Relaxed structures: CoAl on Si(001)

The contact is strained to fit the semiconductor's face, in one or more orientations, and the learned potential PET-MAD chose the terminations. DFT then relaxed each cell, with the semiconductor's middle held.

A periodic cell with two interfaces (Al56Co56Si100), relaxed in r2SCAN:
212
Lattice="7.6929 0 0 0 11.5393 0 -3.8485 4.7984 36.4133" pbc="T T T"
Si 0 1.923 0.68
Si 3.846 1.923 0.68
Si 0 5.77 0.68
Si 3.846 5.77 0.68
Si 0 9.616 0.68
Si 3.846 9.616 0.68
Si 1.923 1.923 2.04
Si 5.77 1.923 2.04
Si 1.923 5.77 2.04
Si 5.77 5.77 2.04
Si 1.923 9.616 2.04
Si 5.77 9.616 2.04
Si 1.923 3.846 3.4
Si 5.77 3.846 3.4
Si 1.923 7.693 3.4
Si 5.77 7.693 3.4
Si 1.923 11.539 3.4
Si 5.77 11.539 3.4
Si 0 3.846 4.76
Si 3.846 3.846 4.76
Si 0 7.693 4.76
Si 3.846 7.693 4.76
Si 0 11.539 4.76
Si 3.846 11.539 4.76
Si 0 1.914 6.081
Si 3.847 1.914 6.081
Si 0 9.625 6.08
Si 3.847 9.625 6.08
Si 0 5.77 6.202
Si 3.846 5.77 6.202
Si 1.923 1.889 7.413
Si 5.77 1.889 7.412
Si 1.923 9.646 7.411
Si 5.77 9.645 7.411
Si 1.923 5.767 7.639
Si 5.77 5.767 7.639
Si 1.924 11.537 8.803
Si 5.77 11.536 8.803
Si 1.924 3.687 8.895
Si 5.77 3.687 8.895
Si 1.924 7.85 8.895
Si 5.77 7.849 8.895
Si 0.001 11.534 10.222
Si 3.847 11.534 10.222
Si 0.001 3.174 10.284
Si 3.847 3.174 10.284
Si 0.001 8.364 10.283
Si 3.847 8.365 10.283
Si -0.003 5.766 10.47
Si 3.849 5.766 10.47
Co 0.001 10.025 11.997
Co 3.847 10.025 11.997
Co 0.001 13.047 11.998
Co 3.847 13.047 11.998
Al 1.924 11.536 12.109
Al 5.77 11.536 12.109
Al 1.924 2.912 12.182
Al 5.77 2.912 12.182
Al 1.924 8.618 12.179
Al 5.77 8.618 12.179
Co 0.001 4.35 12.266
Co 3.847 4.35 12.266
Al 1.924 5.763 12.278
Al 5.77 5.763 12.279
Co 0.001 7.177 12.26
Co 3.847 7.177 12.26
Co 1.924 10.106 14.14
Co 5.771 10.106 14.14
Al 0.001 11.535 14.107
Al 3.847 11.535 14.107
Co 1.924 12.966 14.144
Co 5.771 12.965 14.145
Al 0.001 2.859 14.189
Al 3.847 2.859 14.189
Co 1.924 4.308 14.239
Co 5.77 4.308 14.239
Co 1.924 7.219 14.234
Co 5.77 7.219 14.235
Al 0.001 8.67 14.186
Al 3.847 8.67 14.186
Al 0.001 5.764 14.258
Al 3.847 5.764 14.258
Al 1.924 2.863 16.189
Al 5.771 2.863 16.191
Co 0.001 4.306 16.214
Co 3.848 4.306 16.214
Al 1.924 5.762 16.212
Al 5.771 5.762 16.214
Co 0.001 7.216 16.207
Co 3.847 7.216 16.207
Al 1.924 8.667 16.18
Al 5.771 8.667 16.182
Co 0.001 10.108 16.162
Co 3.847 10.108 16.163
Al 1.924 11.538 16.152
Al 5.771 11.537 16.153
Co 0.001 12.968 16.169
Co 3.848 12.968 16.169
Al 0.001 2.872 18.201
Al 3.848 2.872 18.201
Co -1.922 4.309 18.2
Co 1.924 4.307 18.196
Al 0 5.755 18.196
Al 3.849 5.755 18.196
Co -1.922 7.207 18.182
Co 1.924 7.207 18.179
Al 0 8.66 18.171
Al 3.849 8.66 18.171
Co 1.924 10.107 18.165
Co 5.771 10.107 18.168
Al 0 11.545 18.172
Al 3.848 11.545 18.172
Co -1.922 12.978 18.186
Co 1.924 12.979 18.182
Al 1.924 8.653 20.144
Al -1.922 2.878 20.22
Al 1.924 2.878 20.22
Co 0 4.308 20.209
Co 3.848 4.308 20.209
Al 1.924 5.742 20.177
Al -1.922 5.751 20.192
Co 0 7.198 20.157
Co 3.849 7.198 20.157
Al -1.922 8.653 20.156
Co 0 10.11 20.153
Co 3.849 10.109 20.153
Al -1.922 11.55 20.185
Al 1.924 11.559 20.17
Co 0 12.986 20.204
Co 3.848 12.987 20.204
Co -1.922 7.197 22.147
Co 1.924 7.184 22.097
Al -0.015 8.65 22.109
Al 3.863 8.65 22.11
Co -1.922 10.106 22.144
Co 1.924 10.119 22.095
Co -1.922 4.309 22.235
Co 1.924 4.314 22.234
Al -0.001 5.749 22.192
Al 3.85 5.749 22.192
Al -0.001 11.552 22.19
Al 3.85 11.552 22.191
Co -1.922 12.99 22.232
Co 1.924 12.985 22.231
Al 0.003 14.42 22.272
Al 3.846 14.42 22.272
Al 1.924 8.651 23.935
Co -0.011 7.242 24.113
Co 3.86 7.242 24.113
Co -0.012 10.059 24.109
Co 3.86 10.059 24.109
Al -1.922 5.801 24.211
Al 1.924 5.813 24.193
Al -1.922 8.651 24.192
Al -1.922 11.5 24.209
Al 1.924 11.487 24.191
Al -1.922 14.419 24.275
Al 1.924 14.419 24.273
Co 0.004 4.391 24.381
Co 3.844 4.391 24.381
Co 0.004 12.908 24.379
Co 3.844 12.908 24.379
Si 0.524 8.649 25.917
Si 3.325 8.649 25.918
Si -0.009 6.118 26.109
Si 3.856 6.117 26.109
Si -0.008 11.173 26.109
Si 3.856 11.174 26.109
Si -0.002 14.42 26.164
Si 3.848 14.42 26.164
Si -1.924 6.562 27.51
Si 1.923 6.613 27.507
Si -1.923 10.731 27.51
Si 1.924 10.68 27.507
Si -1.924 14.417 27.588
Si 1.923 14.417 27.579
Si -1.924 8.647 28.757
Si 1.922 8.647 28.833
Si -1.924 4.768 28.99
Si 1.923 4.775 28.975
Si -1.924 12.526 28.99
Si 1.923 12.518 28.975
Si -0.014 8.645 30.224
Si 3.858 8.645 30.225
Si 0.002 4.789 30.321
Si 3.843 4.789 30.322
Si 0.002 12.501 30.321
Si 3.843 12.501 30.322
Si -0.002 6.722 31.654
Si 3.844 6.722 31.654
Si -0.002 10.568 31.654
Si 3.844 10.568 31.654
Si -0.002 14.415 31.654
Si 3.844 14.415 31.654
Si -1.925 6.722 33.014
Si 1.921 6.722 33.014
Si -1.925 10.568 33.014
Si 1.921 10.568 33.014
Si -1.925 14.415 33.014
Si 1.921 14.415 33.014
Si -1.925 4.798 34.373
Si 1.921 4.798 34.373
Si -1.925 8.645 34.373
Si 1.921 8.645 34.373
Si -1.925 12.491 34.373
Si 1.921 12.491 34.373
Si -0.002 4.798 35.733
Si 3.844 4.798 35.733
Si -0.002 8.645 35.733
Si 3.844 8.645 35.733
Si -0.002 12.491 35.733
Si 3.844 12.491 35.733
